Relaxed surfaces of BaCu9Al2 (I41/amd)

Miller indices refer to the conventional cell with roughly a = 10.4 Å, c = 6.7 Å. A slab's termination, or an adsorbate's site, needn't be the most stable one. Unless it was free, the lattice is the bulk crystal's, which may come from another functional.

A (101) slab with AlBa3Cu3 beyond the crystal's formula (Al11Ba8Cu48), relaxed in r2SCAN:
67
Lattice="8.0054 0 0 1.4148 7.8794 0 0 0 34.0972" pbc="T T F"
Ba 4.024 3.366 9.073
Ba 9.403 7.865 9.163
Cu 7.872 4.92 10.084
Cu 6.233 6.878 10.084
Cu 2.838 0.722 10.634
Cu 1.212 2.665 10.634
Cu 6.761 2.816 10.619
Cu 3.967 6.157 10.619
Al 5.304 1 11.333
Al 1.921 5.044 11.333
Al 5.957 4.983 11.533
Cu 8.012 6.701 12.114
Cu 7.624 1.311 12.293
Cu 2.637 7.272 12.293
Cu 8.048 3.906 12.557
Cu 5.267 7.231 12.557
Cu 5.723 3.016 12.974
Cu 3.98 5.1 12.974
Ba 2.615 2.187 13.434
Cu 5.53 0.714 13.856
Cu 1.68 5.316 13.856
Al 9.279 7.761 14.279
Cu 7.511 2.328 14.628
Cu 3.619 6.982 14.628
Ba 6.575 5.5 14.952
Cu 5.143 2.602 15.543
Cu 3.47 4.603 15.543
Cu 3.882 0.468 16.007
Cu 1.147 3.738 16.007
Cu 6.424 0.395 16.21
Cu 1.524 6.253 16.21
Cu 1.194 0.999 16.33
Al 3.174 2.655 17.049
Al 7.177 2.655 17.049
Al 3.882 6.595 17.049
Cu 5.155 4.312 17.767
Cu 7.93 4.916 17.887
Cu 6.24 6.937 17.887
Cu 5.202 1.572 18.09
Cu 2.466 4.842 18.09
Cu 2.879 0.708 18.554
Cu 1.205 2.708 18.554
Ba 9.194 7.69 19.145
Cu 6.843 2.982 19.469
Cu 4.144 6.208 19.469
Al 6.49 5.429 19.818
Cu 8.825 4.597 20.241
Cu 6.084 7.873 20.241
Ba 3.734 3.123 20.663
Cu 2.369 0.21 21.123
Cu 0.626 2.294 21.123
Cu 6.306 1.404 21.541
Cu 2.497 5.958 21.541
Cu 6.73 4 21.804
Cu 5.126 5.918 21.804
Cu 7.757 6.488 21.983
Al 0.392 0.328 22.564
Al 4.428 0.266 22.765
Al 1.045 4.311 22.765
Cu 7.593 2.494 23.478
Cu 5.136 2.645 23.464
Cu 3.511 4.588 23.464
Cu 3.797 7.033 23.478
Cu 6.483 0.391 24.013
Cu 1.53 6.312 24.013
Ba 6.366 5.325 24.934
Ba 2.325 1.945 25.025

A (101) slab with AlBa3Cu5 beyond the crystal's formula (Al7Ba6Cu32), relaxed in r2SCAN:
45
Lattice="8.0054 0 0 1.4148 7.8794 0 0 0 28.4673" pbc="T T F"
Ba 4.444 3.718 8.526
Ba 0.079 0.066 9.143
Cu 7.93 4.99 10.082
Cu 6.313 6.924 10.082
Cu 6.873 2.856 10.528
Cu 4.026 6.261 10.528
Cu 2.963 0.868 10.645
Cu 1.378 2.763 10.645
Al 5.347 1.107 11.269
Cu 3.89 3.253 11.25
Al 2.035 5.067 11.269
Al 5.939 4.968 11.453
Cu 8.061 6.742 12.06
Cu 7.673 1.364 12.252
Cu 2.698 7.311 12.252
Cu 8.079 3.943 12.497
Cu 5.309 7.255 12.497
Cu 5.744 3.042 12.974
Cu 4.01 5.116 12.974
Ba 2.545 2.129 13.612
Cu 5.566 0.72 13.811
Cu 1.692 5.351 13.811
Al 9.299 7.778 14.234
Cu 7.486 2.326 14.656
Cu 3.613 6.957 14.656
Ba 6.633 5.548 14.856
Cu 5.169 2.562 15.493
Cu 3.435 4.635 15.493
Cu 3.869 0.422 15.97
Cu 1.099 3.734 15.97
Cu 6.48 0.366 16.215
Cu 1.505 6.314 16.215
Cu 1.117 0.935 16.407
Al 3.239 2.71 17.014
Al 7.144 2.61 17.198
Cu 5.289 4.424 17.217
Al 3.832 6.57 17.198
Cu 7.8 4.915 17.822
Cu 6.216 6.809 17.822
Cu 5.152 1.417 17.94
Cu 2.305 4.821 17.94
Cu 2.865 0.753 18.385
Cu 1.248 2.687 18.385
Ba 9.099 7.611 19.324
Ba 4.734 3.96 19.941

A (101) slab with Ba4 beyond the crystal's formula (Al16Ba12Cu72), relaxed in r2SCAN:
100
Lattice="10.2723 0 0 0 12.281 0 0 0 28.4673" pbc="T T F"
Ba 5.136 11.359 7.942
Ba 0 5.81 8.248
Cu 2.885 3.739 8.532
Cu 7.387 3.739 8.532
Al 5.136 2.645 8.556
Ba 5.136 6.244 8.985
Ba 0 12.255 9.09
Cu 3.141 1.384 9.193
Cu 7.131 1.384 9.193
Cu 1.237 2.924 10.092
Cu 9.035 2.924 10.092
Cu 3.862 9.196 10.135
Cu 6.41 9.196 10.135
Cu 2.181 5.198 10.436
Cu 8.092 5.198 10.436
Cu 2.973 11.479 10.473
Cu 7.299 11.479 10.473
Cu 1.252 9.531 10.631
Cu 9.02 9.531 10.631
Cu 3.907 3.418 10.698
Cu 6.365 3.418 10.698
Cu 5.136 0.928 10.772
Cu 0 7.188 11.013
Al 2.54 7.496 11.228
Al 7.732 7.496 11.228
Al 2.514 1.383 11.51
Al 7.758 1.383 11.51
Al 0 4.492 11.479
Al 5.136 10.737 11.485
Cu 5.136 7.936 12.063
Cu 0 1.779 12.155
Cu 3.874 5.567 12.193
Cu 6.398 5.567 12.193
Cu 1.267 11.637 12.268
Cu 9.005 11.637 12.268
Cu 2.157 3.606 12.528
Cu 8.115 3.606 12.528
Cu 2.982 9.738 12.469
Cu 7.29 9.738 12.469
Cu 1.332 5.965 12.893
Cu 8.94 5.965 12.893
Cu 3.79 12.081 13.015
Cu 6.482 12.081 13.015
Ba 5.136 2.741 13.532
Ba 0 8.942 13.566
Cu 3.017 7.574 13.77
Cu 7.255 7.574 13.77
Cu 2.114 1.416 13.929
Cu 8.159 1.416 13.929
Al 5.136 6.313 14.205
Al 0 0.143 14.263
Cu 3.023 5.04 14.538
Cu 7.25 5.04 14.538
Cu 2.119 11.162 14.697
Cu 8.153 11.162 14.697
Ba 0 3.714 14.935
Ba 5.136 9.795 14.901
Cu 1.346 6.656 15.452
Cu 8.926 6.656 15.452
Cu 3.804 0.491 15.574
Cu 6.468 0.491 15.574
Cu 2.979 2.849 15.94
Cu 7.293 2.849 15.94
Cu 2.154 8.998 15.998
Cu 8.118 8.998 15.998
Cu 3.869 7.1 16.199
Cu 6.404 7.1 16.199
Cu 1.262 0.889 16.275
Cu 9.01 0.889 16.275
Cu 5.136 4.676 16.312
Cu 0 10.801 16.405
Al 5.136 1.963 16.988
Al 2.622 5.073 16.957
Al 7.65 5.073 16.957
Al 0 7.999 16.982
Al 2.596 11.241 17.24
Al 7.676 11.241 17.24
Cu 5.136 11.549 17.454
Cu 0 5.528 17.696
Cu 1.229 3.038 17.769
Cu 9.043 3.038 17.769
Cu 3.884 9.206 17.836
Cu 6.388 9.206 17.836
Cu 2.956 1.258 18.031
Cu 7.317 1.258 18.031
Cu 2.163 7.257 17.995
Cu 8.109 7.257 17.995
Cu 1.274 9.541 18.332
Cu 8.999 9.541 18.332
Cu 3.899 3.532 18.375
Cu 6.373 3.532 18.375
Cu 1.995 5.072 19.274
Cu 8.277 5.072 19.274
Ba 5.136 6.482 19.378
Ba 0 0.212 19.482
Cu 2.251 2.717 19.936
Cu 8.022 2.717 19.936
Al 0 3.811 19.911
Ba 5.136 0.646 20.219
Ba 0 7.378 20.525

A (101) slab with Al2Ba5Cu7 beyond the crystal's formula (Al16Ba12Cu70), relaxed in r2SCAN:
98
Lattice="8.0054 0 0 -2.8296 15.7587 0 0 0 28.4673" pbc="T T F"
Ba 4.097 3.353 7.941
Ba 1.876 11.687 8.392
Cu 1.862 8.017 8.55
Al 1.334 5.573 8.606
Ba 6.509 7.885 8.978
Ba -2.766 15.754 9.119
Cu 0.912 3.285 9.184
Cu 3.531 6.359 9.211
Cu 4.876 0.962 10.123
Cu 6.542 2.891 10.098
Cu 3.554 8.844 10.053
Cu 5.113 10.81 10.112
Cu 1.192 9.476 10.442
Cu 2.547 1.777 10.463
Cu -0.259 5.101 10.505
Cu 5.245 5.06 10.506
Cu 4.002 12.896 10.552
Cu -1.465 13.031 10.639
Cu 0.116 14.972 10.629
Cu 1.37 7.004 10.713
Cu 2.609 4.492 10.775
Cu 1.095 12.518 11.11
Al -0.764 10.73 11.248
Al 2.497 14.647 11.268
Al 0.544 2.811 11.497
Al 4.538 2.914 11.486
Al 3.888 6.871 11.504
Al 3.124 10.752 11.491
Cu 6.613 1.124 12.111
Cu 5.24 9.066 12.094
Cu 6.257 6.51 12.236
Cu -0.173 8.474 12.221
Cu 4.855 14.427 12.212
Cu 1.316 0.573 12.255
Cu 3.877 0.657 12.479
Cu 6.602 3.98 12.515
Cu 2.413 8.534 12.517
Cu 5.25 11.822 12.509
Cu 1.167 10.683 12.927
Cu 2.888 12.713 12.949
Cu 2.591 2.788 12.976
Cu 4.272 4.844 12.99
Ba 1.154 5.69 13.506
Ba -0.264 13.629 13.565
Cu -1.133 10.412 13.812
Cu 2.728 15.039 13.8
Cu 0.257 2.55 13.914
Cu 4.121 7.175 13.915
Al 7.884 0.101 14.234
Al 6.47 7.98 14.234
Cu 0.813 8.785 14.552
Cu 4.677 13.411 14.553
Cu 2.206 0.922 14.667
Cu 6.067 5.549 14.655
Ba 5.198 2.332 14.902
Ba 3.78 10.271 14.962
Cu 2.046 3.247 15.518
Cu 3.767 5.278 15.541
Cu 0.662 11.117 15.477
Cu 2.343 13.173 15.491
Cu -0.316 4.139 15.959
Cu 2.521 7.427 15.95
Cu -1.668 11.981 15.952
Cu 1.056 15.304 15.989
Cu 5.107 7.487 16.247
Cu -1.323 9.451 16.231
Cu 3.618 15.388 16.213
Cu 0.079 1.534 16.255
Cu -0.306 6.895 16.373
Cu -1.679 14.837 16.356
Al 1.81 5.209 16.977
Al 1.046 9.09 16.963
Al 0.396 13.047 16.982
Al 4.39 13.15 16.97
Al 2.437 1.314 17.199
Al 5.698 5.231 17.219
Cu 3.839 3.443 17.357
Cu 2.325 11.469 17.692
Cu 4.818 0.989 17.839
Cu 6.399 2.93 17.829
Cu 3.564 8.957 17.754
Cu 0.932 3.065 17.915
Cu 3.742 6.484 18.026
Cu -0.311 10.901 17.962
Cu 5.193 10.86 17.962
Cu 2.387 14.184 18.004
Cu 0.058 14.999 18.345
Cu -0.179 5.151 18.356
Cu 1.38 7.117 18.414
Cu -1.608 13.07 18.37
Ba 7.7 0.207 19.348
Cu 1.403 9.602 19.256
Cu 4.022 12.676 19.283
Ba 6.43 8.076 19.489
Cu 3.072 7.944 19.918
Al 3.6 10.388 19.861
Ba 3.058 4.274 20.075
Ba 0.837 12.608 20.526

A (101) slab with Ba4 beyond the crystal's formula (Al16Ba12Cu72), relaxed in r2SCAN:
100
Lattice="8.0054 0 0 2.8296 15.7587 0 0 0 28.4673" pbc="T T F"
Ba 5.438 4.669 7.872
Ba 6.575 12.446 8.135
Cu 8.442 3.304 8.548
Al 2.737 2.38 8.621
Ba 10.773 15.728 8.988
Cu 4.907 1.506 9.141
Ba 9.408 7.96 9.081
Cu 2.342 4.701 9.175
Cu 6.257 9.4 9.295
Cu 7.941 5.108 10.074
Cu 6.255 7.016 10.1
Cu 9.323 12.806 10.096
Cu 7.741 14.847 10.076
Cu 6.721 2.854 10.34
Cu 2.925 0.702 10.48
Cu 3.948 6.134 10.491
Cu 8.082 10.693 10.469
Cu 4.324 8.673 10.624
Cu 2.707 10.584 10.65
Cu 5.442 14.021 10.57
Cu 1.268 2.611 10.693
Cu 4.037 3.42 10.742
Cu 5.409 11.177 10.885
Al 3.454 12.87 11.252
Al 5.325 1.074 11.445
Al 1.959 5.044 11.495
Al 5.961 5.012 11.465
Al 7.377 12.867 11.494
Al 6.748 8.906 11.565
Cu 9.484 14.59 12.089
Cu 7.636 1.383 12.228
Cu 8.015 6.713 12.155
Cu 2.68 7.336 12.232
Cu 4.063 15.199 12.16
Cu 9.091 9.277 12.265
Cu 8.008 3.911 12.466
Cu 5.242 7.207 12.548
Cu 9.461 11.808 12.465
Cu 6.696 15.107 12.503
Cu 5.691 3.063 12.919
Cu 5.413 12.923 12.947
Cu 4 5.062 12.963
Cu 7.148 10.926 12.992
Ba 2.606 2.152 13.475
Ba 3.985 10.044 13.541
Cu 3.092 13.236 13.779
Cu 5.561 0.725 13.877
Cu 1.673 5.305 13.908
Cu 6.949 8.594 13.968
Al 9.281 7.765 14.243
Al 10.732 15.671 14.224
Cu 5.059 14.842 14.5
Cu 7.506 2.372 14.559
Cu 3.617 6.953 14.59
Cu 8.916 10.2 14.689
Ba 8.023 13.392 14.926
Ba 6.572 5.526 14.992
Cu 5.179 2.615 15.505
Cu 3.488 4.614 15.548
Cu 6.595 10.513 15.521
Cu 4.86 12.51 15.475
Cu 3.936 0.47 15.92
Cu 1.17 3.766 16.001
Cu 5.312 8.329 15.964
Cu 2.547 11.628 16.003
Cu 6.498 0.341 16.235
Cu 1.542 6.294 16.239
Cu 2.917 14.159 16.202
Cu 1.163 0.964 16.312
Cu 7.945 8.237 16.307
Cu 2.524 8.846 16.379
Al 5.26 14.53 16.902
Al 7.22 2.633 16.972
Al 3.217 2.665 17.003
Al 3.853 6.603 17.022
Al 4.631 10.569 16.974
Al 8.554 10.566 17.215
Cu 6.599 12.259 17.582
Cu 5.141 4.257 17.726
Cu 7.911 5.066 17.774
Cu 9.301 12.852 17.818
Cu 7.684 14.763 17.843
Cu 6.566 9.415 17.897
Cu 5.231 1.543 17.976
Cu 6.253 6.975 17.987
Cu 3.926 12.743 17.998
Cu 2.457 4.824 18.127
Cu 2.924 0.661 18.367
Cu 1.237 2.569 18.394
Cu 4.267 8.589 18.391
Cu 2.685 10.629 18.371
Cu 5.751 14.036 19.172
Cu 6.836 2.976 19.292
Cu 4.272 6.171 19.326
Ba 10.605 15.476 19.387
Ba 9.24 7.708 19.479
Al 6.441 5.297 19.847
Cu 8.742 4.373 19.919
Ba 5.433 10.99 20.332
Ba 3.74 3.008 20.595

A (101) slab with Al2Ba5Cu7 beyond the crystal's formula (Al16Ba12Cu70), relaxed in r2SCAN:
98
Lattice="8.0054 0 0 -2.8296 15.7587 0 0 0 28.4673" pbc="T T F"
Ba 4.024 3.277 7.856
Cu 7.031 4.589 8.549
Ba 1.721 12.054 8.52
Al 1.314 5.518 8.628
Ba 6.539 7.924 8.991
Ba -2.777 15.708 9.107
Cu 0.929 3.187 9.158
Cu 3.486 6.371 9.158
Cu 3.439 8.803 10.041
Cu 4.842 0.898 10.115
Cu 6.521 2.782 10.062
Cu 5.075 10.775 10.088
Cu 5.31 5.056 10.348
Cu 2.535 1.734 10.461
Cu 1.505 7.166 10.515
Cu 4.04 12.896 10.546
Cu 1.18 9.614 10.574
Cu 0.113 14.93 10.631
Cu 2.594 4.471 10.749
Cu -0.15 5.276 10.699
Cu -1.464 13.016 10.66
Cu 1.042 12.469 11.234
Al -0.837 10.711 11.301
Al 2.487 14.606 11.288
Al 4.532 2.906 11.432
Al 3.91 6.849 11.448
Al 0.538 2.831 11.478
Al 3.132 10.756 11.496
Cu 6.613 1.106 12.084
Cu 5.211 9.052 12.105
Cu -0.174 8.419 12.195
Cu 4.85 14.411 12.235
Cu 1.304 0.572 12.253
Cu 6.21 6.494 12.257
Cu 3.87 0.64 12.479
Cu 6.598 3.984 12.467
Cu 2.431 8.529 12.543
Cu 5.23 11.814 12.527
Cu 2.594 2.788 12.948
Cu 4.276 4.834 12.917
Cu 1.164 10.673 13.001
Cu 2.885 12.696 12.977
Ba 1.185 5.722 13.493
Ba -0.278 13.641 13.609
Cu -1.143 10.421 13.839
Cu 2.728 15.026 13.809
Cu 0.264 2.555 13.888
Cu 4.144 7.176 13.884
Al 7.884 0.101 14.234
Al 6.47 7.98 14.234
Cu 6.077 5.54 14.628
Cu 0.79 8.785 14.583
Cu 4.67 13.406 14.579
Cu 2.206 0.935 14.658
Ba 5.212 2.32 14.859
Ba 3.749 10.239 14.974
Cu 2.049 3.265 15.491
Cu 3.77 5.288 15.466
Cu 0.658 11.127 15.55
Cu 2.34 13.173 15.52
Cu -0.296 4.147 15.94
Cu 2.503 7.432 15.925
Cu -1.664 11.977 16.001
Cu 1.064 15.321 15.989
Cu 0.084 1.55 16.233
Cu -1.276 9.467 16.211
Cu 3.63 15.388 16.214
Cu 5.108 7.542 16.272
Cu -0.277 6.909 16.363
Cu -1.679 14.855 16.383
Al 1.802 5.205 16.972
Al 1.023 9.111 17.019
Al 0.402 13.055 17.035
Al 4.396 13.13 16.989
Al 2.447 1.355 17.18
Cu 3.892 3.492 17.234
Al 5.771 5.25 17.167
Cu 2.34 11.49 17.719
Cu 4.821 1.031 17.836
Cu 6.398 2.945 17.808
Cu 5.084 10.685 17.768
Cu 0.894 3.065 17.921
Cu 3.754 6.347 17.893
Cu 3.429 8.795 17.952
Cu 2.398 14.227 18.006
Cu -0.376 10.905 18.119
Cu -0.141 5.186 18.38
Cu 1.495 7.158 18.426
Cu -1.587 13.179 18.405
Cu 0.092 15.063 18.352
Cu 1.448 9.59 19.309
Cu 4.005 12.774 19.309
Ba 7.711 0.253 19.361
Ba 6.4 8.037 19.477
Al 3.619 10.443 19.839
Ba 3.213 3.907 19.948
Cu 5.909 11.372 19.919
Ba 0.91 12.683 20.612

A (101) slab with Al2Ba5Cu5 beyond the crystal's formula (Al16Ba12Cu68), relaxed in r2SCAN:
96
Lattice="8.0054 0 0 -2.8296 15.7587 0 0 0 28.4673" pbc="T T F"
Ba 4.115 3.34 7.933
Ba 1.777 11.981 8.51
Al 1.367 5.497 8.66
Ba 6.543 7.884 9.035
Ba -2.765 15.721 9.109
Cu 0.911 3.221 9.178
Cu 3.504 6.39 9.208
Cu 3.433 8.807 10.046
Cu 4.888 0.924 10.112
Cu 6.557 2.885 10.086
Cu 5.073 10.767 10.086
Cu 2.557 1.739 10.455
Cu -0.244 5.138 10.495
Cu 5.24 5.053 10.487
Cu 1.447 7.144 10.526
Cu 1.184 9.608 10.581
Cu 4.048 12.891 10.555
Cu 0.128 14.94 10.621
Cu -1.459 13.025 10.656
Cu 2.642 4.441 10.763
Cu 1.054 12.476 11.21
Al -0.833 10.723 11.289
Al 2.497 14.608 11.277
Al 0.558 2.814 11.486
Al 4.562 2.882 11.471
Al 3.892 6.878 11.487
Al 3.143 10.75 11.516
Cu 6.618 1.112 12.104
Cu 5.212 9.069 12.128
Cu 6.237 6.509 12.235
Cu -0.182 8.457 12.212
Cu 4.852 14.419 12.23
Cu 1.317 0.567 12.25
Cu 3.883 0.639 12.471
Cu 6.611 3.987 12.488
Cu 5.232 11.812 12.537
Cu 2.425 8.54 12.556
Cu 2.603 2.782 12.956
Cu 4.273 4.835 12.952
Cu 1.166 10.685 12.996
Cu 2.887 12.701 12.977
Ba 1.169 5.71 13.429
Ba -0.278 13.641 13.587
Cu -1.145 10.421 13.843
Cu 2.728 15.029 13.808
Cu 0.264 2.553 13.893
Cu 4.135 7.181 13.898
Al 7.884 0.101 14.234
Al 6.47 7.98 14.234
Cu 6.079 5.54 14.624
Cu 0.799 8.78 14.569
Cu 4.67 13.408 14.574
Cu 2.206 0.932 14.659
Ba 5.212 2.32 14.88
Ba 3.765 10.251 15.038
Cu 2.047 3.26 15.491
Cu 3.768 5.276 15.472
Cu 0.661 11.126 15.515
Cu 2.331 13.179 15.512
Cu -0.298 4.149 15.931
Cu 2.509 7.421 15.911
Cu -1.677 11.974 15.979
Cu 1.051 15.322 15.996
Cu 0.082 1.541 16.237
Cu -1.303 9.452 16.232
Cu 3.617 15.394 16.217
Cu -0.278 6.891 16.339
Cu 5.116 7.504 16.255
Cu -1.684 14.849 16.364
Al 1.791 5.211 16.951
Al 1.042 9.083 16.98
Al 0.372 13.079 16.996
Al 4.376 13.147 16.981
Al 2.437 1.353 17.19
Al 5.767 5.238 17.178
Cu 3.88 3.485 17.257
Cu 2.292 11.52 17.704
Cu 4.806 1.021 17.846
Cu 6.393 2.936 17.811
Cu 0.886 3.07 17.912
Cu 3.75 6.353 17.887
Cu 3.487 8.817 17.942
Cu 5.178 10.823 17.972
Cu -0.306 10.908 17.98
Cu 2.376 14.222 18.013
Cu -0.139 5.194 18.382
Cu 1.501 7.154 18.422
Cu -1.623 13.076 18.381
Cu 0.046 15.037 18.356
Cu 1.43 9.57 19.259
Cu 4.023 12.74 19.29
Ba 7.699 0.24 19.358
Ba 6.397 8.077 19.433
Al 3.567 10.464 19.807
Ba 3.157 3.98 19.957
Ba 0.819 12.621 20.534

A (101) slab with Ba5Cu3 beyond the crystal's formula (Al14Ba12Cu66), relaxed in r2SCAN:
92
Lattice="8.0054 0 0 -2.8296 15.7587 0 0 0 28.4673" pbc="T T F"
Ba 3.982 3.605 8.152
Ba 1.65 12.03 8.509
Ba 0.081 0.039 9.101
Ba -1.32 7.793 9.148
Cu 0.931 3.348 9.302
Cu 4.862 0.962 10.095
Cu 6.57 2.884 10.086
Cu 3.486 8.828 10.092
Cu 5.097 10.752 10.073
Cu 2.548 1.799 10.487
Cu 1.198 9.499 10.519
Cu 4.054 12.897 10.514
Cu 5.428 5.004 10.575
Cu -0.087 5.114 10.639
Cu 1.525 6.998 10.649
Cu -1.449 13.017 10.633
Cu 0.108 14.96 10.634
Cu 2.533 4.507 10.911
Al -0.794 10.693 11.248
Cu 1.046 12.498 11.217
Al 2.5 14.627 11.237
Al 3.898 6.741 11.259
Al 3.111 10.79 11.449
Al 4.555 2.905 11.499
Al 0.523 2.781 11.569
Cu 6.594 1.107 12.091
Cu 5.228 9.014 12.063
Cu 4.862 14.434 12.183
Cu 1.331 0.563 12.264
Cu 6.24 6.528 12.256
Cu -0.132 8.45 12.251
Cu 3.886 0.651 12.463
Cu 2.486 8.502 12.482
Cu 5.249 11.802 12.482
Cu 6.626 3.982 12.587
Cu 2.892 12.715 12.933
Cu 2.597 2.775 13.005
Cu 4.271 4.836 12.975
Cu 1.178 10.632 12.958
Ba 1.172 5.735 13.558
Ba -0.267 13.632 13.574
Cu 4.15 7.165 13.808
Cu -1.132 10.409 13.812
Cu 2.739 15.042 13.776
Cu 0.259 2.562 13.972
Al 7.884 0.101 14.234
Al 6.47 7.98 14.234
Cu 4.675 13.399 14.495
Cu 2.195 0.919 14.691
Cu 6.066 5.552 14.655
Cu 0.784 8.795 14.659
Ba 5.201 2.329 14.893
Ba 3.762 10.226 14.909
Cu 2.042 3.246 15.534
Cu 3.756 5.329 15.509
Cu 0.663 11.125 15.492
Cu 2.337 13.186 15.462
Cu -1.692 11.979 15.88
Cu -0.315 4.159 15.986
Cu 2.448 7.459 15.985
Cu 1.048 15.31 16.004
Cu 5.066 7.511 16.217
Cu -1.306 9.432 16.212
Cu 3.603 15.398 16.204
Cu 0.072 1.527 16.284
Cu -0.294 6.946 16.404
Cu -1.66 14.854 16.377
Al 4.411 13.18 16.898
Al 1.823 5.171 17.018
Al 0.379 13.056 16.968
Al 2.434 1.334 17.23
Al 5.728 5.268 17.219
Al 1.036 9.22 17.208
Cu 3.888 3.463 17.25
Cu 2.401 11.454 17.557
Cu 4.826 1.001 17.833
Cu 6.383 2.944 17.834
Cu 3.409 8.963 17.819
Cu 5.021 10.847 17.829
Cu 3.736 6.462 17.948
Cu -0.494 10.956 17.892
Cu 0.879 3.064 17.953
Cu 2.386 14.161 17.98
Cu -0.163 5.209 18.394
Cu 1.448 7.133 18.375
Cu -1.636 13.077 18.381
Cu 0.072 14.999 18.372
Cu 4.003 12.613 19.165
Ba 6.254 8.168 19.32
Ba 7.682 0.163 19.367
Ba 3.283 3.931 19.958
Ba 0.952 12.356 20.316

A (101) slab with AlBa2 beyond the crystal's formula (Al9Ba6Cu36), relaxed in r2SCAN:
51
Lattice="8.0054 0 0 1.4148 7.8794 0 0 0 28.4673" pbc="T T F"
Ba 5.503 4.603 7.942
Al 2.826 2.364 8.675
Ba 9.394 7.857 8.994
Cu 4.952 1.464 9.197
Cu 2.316 4.615 9.197
Cu 7.974 4.965 10.09
Cu 6.296 6.971 10.09
Cu 2.874 0.682 10.507
Cu 1.179 2.709 10.507
Cu 6.663 2.831 10.486
Cu 3.964 6.058 10.486
Cu 4.091 3.422 10.774
Al 5.301 1.04 11.502
Al 1.961 5.034 11.502
Al 6.003 5.021 11.504
Cu 7.666 1.353 12.211
Cu 8.023 6.71 12.17
Cu 2.686 7.306 12.211
Cu 8.016 3.891 12.507
Cu 5.246 7.202 12.507
Cu 5.681 3.055 12.962
Cu 4.011 5.052 12.962
Ba 2.582 2.16 13.429
Cu 5.536 0.708 13.909
Cu 1.676 5.324 13.909
Al 9.299 7.778 14.234
Cu 7.503 2.353 14.559
Cu 3.642 6.969 14.559
Ba 6.596 5.517 15.038
Cu 5.167 2.625 15.505
Cu 3.497 4.622 15.505
Cu 3.932 0.475 15.96
Cu 1.163 3.786 15.96
Cu 6.492 0.371 16.256
Cu 1.156 0.967 16.298
Cu 1.512 6.324 16.256
Al 7.218 2.643 16.965
Al 3.175 2.656 16.963
Al 3.877 6.637 16.965
Cu 5.088 4.255 17.693
Cu 5.215 1.619 17.981
Cu 2.515 4.846 17.981
Cu 7.999 4.969 17.96
Cu 6.304 6.995 17.96
Cu 2.882 0.707 18.378
Cu 1.205 2.712 18.378
Cu 6.863 3.062 19.27
Cu 4.227 6.213 19.27
Ba 9.205 7.699 19.473
Al 6.352 5.313 19.792
Ba 3.676 3.074 20.525

A (101) slab with Al2Ba4Cu2 beyond the crystal's formula (Al18Ba12Cu74), relaxed in r2SCAN:
104
Lattice="8.0054 0 0 -2.8296 15.7587 0 0 0 28.4673" pbc="T T F"
Ba 4.077 3.275 7.939
Ba 2.6 11.09 7.877
Cu 5.617 12.481 8.555
Al -0.077 13.409 8.636
Al 1.4 5.522 8.672
Ba 7.968 0.063 8.948
Ba 6.548 7.891 8.988
Cu 2.091 14.268 9.149
Cu 0.908 3.271 9.205
Cu 3.526 6.409 9.204
Cu -0.485 11.105 9.191
Cu 4.894 0.901 10.077
Cu 6.56 2.919 10.082
Cu 3.432 8.772 10.103
Cu 5.109 10.691 10.083
Cu 3.894 12.929 10.352
Cu 2.55 1.818 10.49
Cu 5.244 5.049 10.481
Cu -0.234 5.17 10.513
Cu 1.443 7.187 10.518
Cu 1.12 9.693 10.5
Cu 0.093 15.091 10.492
Cu -1.563 13.18 10.704
Cu 2.671 4.458 10.776
Cu 1.214 12.361 10.754
Al 0.543 2.828 11.504
Al 4.588 2.853 11.489
Al 3.884 6.839 11.508
Al -0.884 10.746 11.506
Al 3.146 10.76 11.484
Al 2.483 14.688 11.463
Cu 6.609 1.144 12.145
Cu 1.273 0.534 12.191
Cu 6.255 6.524 12.209
Cu -0.152 8.46 12.217
Cu 5.189 9.048 12.156
Cu 4.803 14.396 12.235
Cu 3.836 0.666 12.495
Cu 6.602 3.989 12.49
Cu 2.412 8.559 12.514
Cu 5.174 11.871 12.487
Cu 2.851 12.704 12.933
Cu 2.595 2.817 12.961
Cu 4.269 4.818 12.954
Cu 1.173 10.709 12.965
Ba 1.172 5.721 13.439
Ba -0.23 13.613 13.49
Cu 0.263 2.563 13.908
Cu 4.126 7.17 13.905
Cu -1.159 10.439 13.912
Cu 2.716 15.04 13.896
Al 7.884 0.101 14.234
Al 6.47 7.98 14.234
Cu 2.218 0.921 14.571
Cu 6.093 5.522 14.555
Cu 0.808 8.791 14.562
Cu 4.671 13.398 14.559
Ba 5.164 2.348 14.978
Ba 3.762 10.24 15.028
Cu 2.083 3.257 15.534
Cu 3.761 5.252 15.503
Cu 0.665 11.143 15.513
Cu 2.339 13.144 15.506
Cu -0.24 4.09 15.98
Cu 2.522 7.402 15.953
Cu -1.668 11.972 15.977
Cu 1.098 15.295 15.973
Cu 0.131 1.565 16.232
Cu -0.255 6.912 16.311
Cu 5.086 7.501 16.25
Cu -1.321 9.437 16.258
Cu -1.675 14.817 16.322
Cu 3.661 15.427 16.276
Al 2.451 1.273 17.004
Al 1.788 5.201 16.983
Al 5.817 5.215 16.961
Al 1.05 9.122 16.959
Al 0.346 13.108 16.978
Al 4.391 13.133 16.963
Cu 3.72 3.6 17.713
Cu 2.263 11.503 17.691
Cu 6.497 2.781 17.763
Cu 3.491 8.774 17.95
Cu 4.841 0.87 17.975
Cu 3.814 6.268 17.967
Cu 5.168 10.791 17.954
Cu -0.31 10.912 17.987
Cu 2.384 14.143 17.978
Cu 1.04 3.032 18.116
Cu -0.175 5.27 18.384
Cu 1.502 7.189 18.364
Cu -1.626 13.042 18.386
Cu 0.04 15.06 18.39
Cu 2.843 1.693 19.318
Cu 5.419 4.856 19.276
Cu 1.408 9.552 19.263
Cu 4.026 12.69 19.263
Ba 7.801 0.14 19.519
Ba 6.391 8.069 19.479
Al 5.011 2.552 19.831
Al 3.534 10.439 19.795
Cu 7.323 3.48 19.913
Ba 0.857 12.685 20.528
Ba 2.334 4.871 20.591
